Relaxed surfaces of HfZr2Sb (I-4)

Miller indices refer to the conventional cell with roughly a = 11.3 Å, c = 5.7 Å. A slab's termination, or an adsorbate's site, needn't be the most stable one. Unless it was free, the lattice is the bulk crystal's, which may come from another functional.

A (110) slab (4 Hf, 4 Sb and 8 Zr atoms), relaxed in RPBE:
16
Lattice="5.7497 0 0 2.8748 8.0805 0 0 0 21.4602" pbc="T T F"
Sb 2.735 2.054 7.702
Zr 5.648 2.564 7.934
Hf 7.295 7.821 7.953
Zr 2.899 4.932 8.309
Sb 5.76 5.429 8.373
Zr 4.163 7.912 9.247
Hf 1.477 3.228 10.465
Zr 4.522 1.526 10.592
Zr 7.397 6.555 10.868
Hf 4.352 4.852 10.995
Zr 1.288 0.168 12.213
Sb 2.886 2.651 13.088
Zr 5.774 3.148 13.151
Hf 4.421 0.26 13.508
Zr 2.773 5.516 13.526
Sb 5.61 6.027 13.758

A (110) slab with OH added as an adsorbate (1 H, 4 Hf, 1 O, 4 Sb and 8 Zr atoms), relaxed in RPBE with the first 8 atoms held:
18
Lattice="5.7497 0 0 2.8748 8.0805 0 0 0 21.4602" pbc="T T F"
Sb 2.735 2.054 6.452
Zr 5.648 2.564 6.684
Hf 7.295 7.821 6.703
Zr 2.899 4.932 7.059
Sb 5.76 5.429 7.123
Zr 4.163 7.912 7.997
Hf 1.477 3.228 9.215
Zr 4.522 1.526 9.342
Hf 4.324 4.848 9.728
Zr 7.411 6.56 9.66
Zr 1.299 0.266 10.88
Sb 2.931 2.627 11.863
Zr 5.805 3.149 11.91
Sb 5.589 6.073 12.249
Zr 2.748 5.484 12.437
Hf 4.536 0.261 12.462
O 8.242 7.127 14
H 3.356 7.462 14.301

A (110) slab with OH added as an adsorbate (1 H, 4 Hf, 1 O, 4 Sb and 8 Zr atoms), relaxed in RPBE with the first 8 atoms held:
18
Lattice="5.7497 0 0 2.8748 8.0805 0 0 0 21.4602" pbc="T T F"
Sb 2.735 2.054 6.452
Zr 5.648 2.564 6.684
Hf 7.295 7.821 6.703
Zr 2.899 4.932 7.059
Sb 5.76 5.429 7.123
Zr 4.163 7.912 7.997
Hf 1.477 3.228 9.215
Zr 4.522 1.526 9.342
Zr 7.41 6.552 9.628
Hf 4.352 4.853 9.755
Zr 1.321 0.089 10.892
Sb 2.901 2.635 11.725
Zr 5.788 3.162 12.094
Zr 2.817 5.523 12.28
Hf 4.511 0.311 12.426
Sb 5.665 6.059 12.489
O 5.458 1.664 13.763
H 0.538 1.322 14.139
